Relaxed structures: P41212 SiO2(101) on R-3m B(10-11)

1 cell of SiO2(101) on 2 of B(10-11), with [010] along [1-10-1]; the film is strained by +3.1% and −0.2% in the plane and +0.1% along its normal. The learned potential PET-MAD placed the film on the substrate, for up to three pairs of terminations. DFT then relaxed up to 6 Å on each side of the interface, with the rest of the substrate held and the rest of the film rigid, and the same atoms of each slab alone.

The interface (96 B, 40 O and 20 Si atoms), relaxed in r2SCAN+rVV10:
156
Lattice="2.448 4.4025 0 -7.344 4.4025 0 0 0 48" pbc="T T F"
B -2.446 2.673 6.631
B -4.895 5.48 6.583
B 0.001 5.48 6.583
B -4.894 7.075 6.631
B -0.899 1.881 7.02
B 0.896 1.88 7.019
B -3.347 6.283 7.02
B -1.552 6.282 7.019
B -3.322 3.313 7.944
B -1.572 3.313 7.945
B 1.574 3.313 7.944
B -5.786 4.809 7.878
B -4.008 4.809 7.879
B -0.89 4.809 7.878
B 0.888 4.809 7.879
B -4.02 7.715 7.945
B -1.005 1.838 8.811
B 1.007 1.838 8.81
B -3.453 6.241 8.811
B -1.441 6.24 8.81
B -4.896 5.313 9.294
B 0 5.313 9.294
B -2.448 2.693 9.381
B -4.896 7.095 9.381
B 0.001 2.365 10.417
B -2.447 6.767 10.417
B -4.896 4.169 10.51
B 0 4.169 10.51
B -3.453 3.222 10.993
B -1.443 3.222 10.993
B 1.443 3.222 10.993
B -3.891 7.624 10.993
B -0.871 1.752 11.84
B 0.871 1.753 11.84
B -3.319 6.155 11.84
B -1.577 6.155 11.84
B -5.767 4.649 11.92
B -4.025 4.649 11.92
B -0.871 4.649 11.92
B 0.871 4.649 11.92
B -3.453 3.18 12.767
B -1.443 3.18 12.767
B 1.443 3.18 12.767
B -3.891 7.583 12.767
B 0 2.237 13.269
B -2.448 6.639 13.269
B -4.896 4.024 13.361
B 0 4.024 13.361
B -2.448 3.739 14.415
B -4.896 8.141 14.415
B 0 1.123 14.507
B -2.448 5.526 14.507
B -5.901 4.583 15.009
B -3.891 4.583 15.009
B -1.005 4.583 15.009
B 1.005 4.583 15.009
B -0.871 1.608 15.936
B 0.871 1.608 15.936
B -3.319 3.114 15.856
B -1.577 3.114 15.856
B 1.577 3.114 15.856
B -3.319 6.01 15.936
B -1.577 6.01 15.936
B -4.025 7.516 15.856
B -5.901 4.541 16.783
B -3.891 4.541 16.783
B -1.005 4.541 16.783
B 1.005 4.541 16.783
B -2.446 3.603 17.283
B -4.901 7.995 17.287
B 0.003 0.977 17.382
B -2.449 5.391 17.373
B -4.901 5.081 18.437
B 0 5.099 18.401
B -2.438 2.49 18.515
B -4.903 6.877 18.527
B -1.015 1.529 19.015
B -6.33 5.903 19.039
B -3.473 5.935 19.012
B -1.434 5.948 18.982
B -0.888 4.481 19.806
B 0.855 4.471 19.843
B -3.322 2.96 19.945
B -5.751 4.446 19.911
B -4.016 4.469 19.867
B 1.551 2.943 19.962
B -1.57 2.959 19.96
B -4.029 7.351 19.964
B -1.546 5.902 20.745
B -0.926 1.473 20.792
B -6.449 5.846 20.811
B -3.354 5.902 20.785
B -0.056 4.986 21.225
B -4.816 4.954 21.337
B -4.934 6.705 21.345
B -2.472 2.307 21.362
O -0.191 4.02 22.227
O -5.054 7.411 22.784
O -2.626 2.923 22.924
Si -4.107 4.029 22.973
Si 0.782 3.646 23.382
O -5.054 3.149 23.976
O -3.746 5.265 24.015
Si -4.018 6.84 24.008
Si -1.613 2.192 24.146
O -0.019 2.452 24.097
O 0.817 4.991 24.277
O -5.022 7.409 25.174
O -2.072 2.734 25.584
O -3.474 6.561 26.816
Si -4.969 7.116 26.77
Si -2.029 3.015 27.173
O -5.973 5.927 27.184
O -1.754 4.606 27.295
O -3.545 2.739 27.64
O 2.122 4.007 27.718
Si -2.294 6.068 27.739
O -1.025 2.167 28.112
Si 0.171 1.079 28.16
O -2.853 6.045 29.252
O -6.622 5.41 29.674
O -0.961 5.073 30.791
Si -2.481 5.623 30.763
Si 0.49 1.505 31.191
O -3.454 4.417 31.201
O 0.765 3.096 31.313
O -1.026 1.229 31.658
O -2.703 6.899 31.735
Si 0.226 4.558 31.757
O -5.85 5.059 32.13
Si -4.654 3.971 32.178
O -0.333 4.535 33.269
O -4.102 3.9 33.691
O 1.558 3.563 34.808
Si 0.039 4.113 34.78
O -0.934 2.906 35.219
Si -4.335 4.397 35.208
O -4.059 5.988 35.33
O -5.85 4.121 35.675
O -0.183 5.389 35.753
Si -4.599 7.45 35.775
Si -2.136 2.462 36.189
O -3.329 3.559 36.165
O -5.149 7.369 37.272
O -1.666 2.396 37.739
Si -5.276 6.87 38.792
O -6.425 5.774 38.89
O -3.819 6.059 39.103
Si -2.038 2.592 39.285
O -3.683 2.365 39.432
Si -2.361 5.682 39.424
O -1.9 4.204 39.638
O 1.931 3.724 39.74
Si 0.16 0.746 40.251
O -1.224 1.726 40.308
O -6.257 5.075 41.472

The strained slab of P41212 SiO2(101) alone (40 O and 20 Si atoms), relaxed in r2SCAN+rVV10:
60
Lattice="2.448 4.4025 0 -7.344 4.4025 0 0 0 33.6" pbc="T T F"
O -0.869 4.815 6.901
O 1.385 3.522 8.039
Si -0.208 4.121 8.088
O -0.902 2.729 8.683
O -4.235 5.944 8.822
O -5.994 4.014 8.895
Si -4.488 4.402 8.898
Si -4.878 7.467 9.073
O -3.425 3.336 9.211
O -0.12 5.147 9.436
Si -2.144 2.274 9.542
O -5.322 7.533 10.622
O -1.835 2.566 11.099
O -3.51 6.589 12.195
Si -5.029 7.147 12.165
Si -2.06 3.026 12.601
O -6.003 5.937 12.611
O -1.784 4.616 12.723
O -3.575 2.749 13.068
O 2.092 4.017 13.145
Si -2.324 6.079 13.167
O -1.055 2.177 13.54
Si 0.141 1.089 13.588
O -2.883 6.055 14.68
O -6.652 5.42 15.102
O -0.991 5.083 16.218
Si -2.511 5.633 16.19
Si 0.46 1.515 16.618
O -3.484 4.427 16.629
O 0.735 3.106 16.74
O -1.056 1.239 17.085
Si 0.195 4.568 17.185
O -2.733 6.91 17.163
Si -4.684 3.982 17.606
O -5.88 5.069 17.558
O -0.364 4.545 18.697
O -4.133 3.91 19.119
O 1.528 3.573 20.236
Si 0.008 4.123 20.208
O -0.965 2.917 20.647
Si -4.365 4.408 20.636
O -4.09 5.998 20.758
O -5.881 4.131 21.103
O -0.214 5.399 21.181
Si -4.63 7.46 21.202
Si -2.167 2.473 21.617
O -3.359 3.57 21.593
O -5.179 7.379 22.7
O -1.697 2.406 23.167
Si -5.306 6.88 24.22
O -6.456 5.785 24.317
O -3.849 6.069 24.53
Si -2.069 2.602 24.713
O -3.713 2.376 24.86
Si -2.392 5.692 24.852
O -1.93 4.214 25.066
O 1.901 3.734 25.168
Si 0.129 0.756 25.679
O -1.255 1.736 25.736
O -6.287 5.085 26.899
